Relaxed crystal structures

CsZn4BiAs2 (P4/mmm), relaxed in r2SCAN+rVV10:
{"group": "P4/mmm", "cell": {"a": 4.234, "c": 11.036}, "sites": [["Cs", "1a", 0, 0, 0], ["Zn", "4i", 0, 0.5, 0.3282], ["Bi", "1b", 0, 0, 0.5], ["As", "2h", 0.5, 0.5, 0.2064]]}

NaZn4As3 (R-3m), relaxed in r2SCAN+rVV10:
{"group": "R-3m", "cell": {"a": 4.118, "c": 32.439}, "sites": [["Na", "3a", 0, 0, 0], ["As", "3b", 0, 0, 0.5], ["As", "6c", 0, 0, 0.2745], ["Zn", "6c", 0, 0, 0.1994], ["Zn", "6c", 0, 0, 0.4087]]}

KZn2As2 (I4/mmm), relaxed in r2SCAN+rVV10:
{"group": "I4/mmm", "cell": {"a": 3.917, "c": 14.749}, "sites": [["K", "2a", 0, 0, 0], ["Zn", "4d", 0, 0.5, 0.25], ["As", "4e", 0, 0, 0.358]]}

BaZn2GeAs (I4mm), relaxed in r2SCAN+rVV10:
{"group": "I4mm", "cell": {"a": 4.045, "c": 13.831}, "sites": [["Ba", "2a", 0, 0, 0], ["Zn", "4b", 0, 0.5, 0.2462], ["Ge", "2a", 0, 0, 0.3587], ["As", "2a", 0, 0, 0.6324]]}

AcZn2Ge2 (I4/mmm), relaxed in r2SCAN+rVV10:
{"group": "I4/mmm", "cell": {"a": 4.278, "c": 11.341}, "sites": [["Ac", "2a", 0, 0, 0], ["Zn", "4d", 0, 0.5, 0.25], ["Ge", "4e", 0, 0, 0.3776]]}

AcZn2Si2 (I4/mmm), relaxed in r2SCAN+rVV10:
{"group": "I4/mmm", "cell": {"a": 4.339, "c": 10.373}, "sites": [["Ac", "2a", 0, 0, 0], ["Zn", "4d", 0, 0.5, 0.25], ["Si", "4e", 0, 0, 0.3803]]}

AcZn2GeSi (I4mm), relaxed in r2SCAN+rVV10:
{"group": "I4mm", "cell": {"a": 4.297, "c": 10.919}, "sites": [["Ac", "2a", 0, 0, 0], ["Zn", "4b", 0, 0.5, 0.2527], ["Si", "2a", 0, 0, 0.3748], ["Ge", "2a", 0, 0, 0.6167]]}

AcZn2GeSi (I4mm), relaxed in LDA:
{"group": "I4mm", "cell": {"a": 4.255, "c": 10.606}, "sites": [["Ac", "2a", 0, 0, 0], ["Zn", "4b", 0, 0.5, 0.2529], ["Si", "2a", 0, 0, 0.3754], ["Ge", "2a", 0, 0, 0.6169]]}

AcZnGe (P-6m2), relaxed in r2SCAN+rVV10:
{"group": "P-6m2", "cell": {"a": 4.329, "c": 9.204}, "sites": [["Ac", "1a", 0, 0, 0], ["Ac", "1b", 0, 0, 0.5], ["Zn", "2h", "1/3", "2/3", 0.24], ["Ge", "2i", "2/3", "1/3", 0.255]]}

TiZn (P4/mmm), relaxed in r2SCAN+rVV10:
{"group": "P4/mmm", "cell": {"a": 2.802, "c": 3.867}, "sites": [["Ti", "1a", 0, 0, 0], ["Zn", "1d", 0.5, 0.5, 0.5]]}

BaThZn4Si4 (P4/mmm), relaxed in r2SCAN+rVV10:
{"group": "P4/mmm", "cell": {"a": 4.152, "c": 11.537}, "sites": [["Ba", "1a", 0, 0, 0], ["Th", "1d", 0.5, 0.5, 0.5], ["Zn", "4i", 0, 0.5, 0.2734], ["Si", "2h", 0.5, 0.5, 0.1593], ["Si", "2g", 0, 0, 0.4006]]}

SrThZn4Si4 (P4/mmm), relaxed in r2SCAN+rVV10:
{"group": "P4/mmm", "cell": {"a": 4.179, "c": 10.518}, "sites": [["Sr", "1a", 0, 0, 0], ["Th", "1d", 0.5, 0.5, 0.5], ["Zn", "4i", 0, 0.5, 0.2527], ["Si", "2h", 0.5, 0.5, 0.1218], ["Si", "2g", 0, 0, 0.3896]]}

SrThZn4Ge4 (P4/mmm), relaxed in r2SCAN+rVV10:
{"group": "P4/mmm", "cell": {"a": 4.179, "c": 11.36}, "sites": [["Sr", "1a", 0, 0, 0], ["Th", "1d", 0.5, 0.5, 0.5], ["Zn", "4i", 0, 0.5, 0.2586], ["Ge", "2h", 0.5, 0.5, 0.1347], ["Ge", "2g", 0, 0, 0.3919]]}

Ac2MgZn3Ge4 (P-4m2), relaxed in r2SCAN+rVV10:
{"group": "P-4m2", "cell": {"a": 4.309, "c": 11.51}, "sites": [["Mg", "1a", 0, 0, 0], ["Zn", "1b", 0.5, 0.5, 0], ["Zn", "1c", 0.5, 0.5, 0.5], ["Zn", "1d", 0, 0, 0.5], ["Ge", "2g", 0, 0.5, 0.1371], ["Ge", "2g", 0, 0.5, 0.3759], ["Ac", "2g", 0, 0.5, 0.7432]]}

AcZn2GeSi (P4/nmm), relaxed in r2SCAN+rVV10:
{"group": "P4/nmm", "origin": 2, "cell": {"a": 4.308, "c": 10.86}, "sites": [["Zn", "2a", 0.75, 0.25, 0], ["Zn", "2b", 0.75, 0.25, 0.5], ["Si", "2c", 0.25, 0.25, 0.1246], ["Ge", "2c", 0.25, 0.25, 0.3663], ["Ac", "2c", 0.25, 0.25, 0.7547]]}
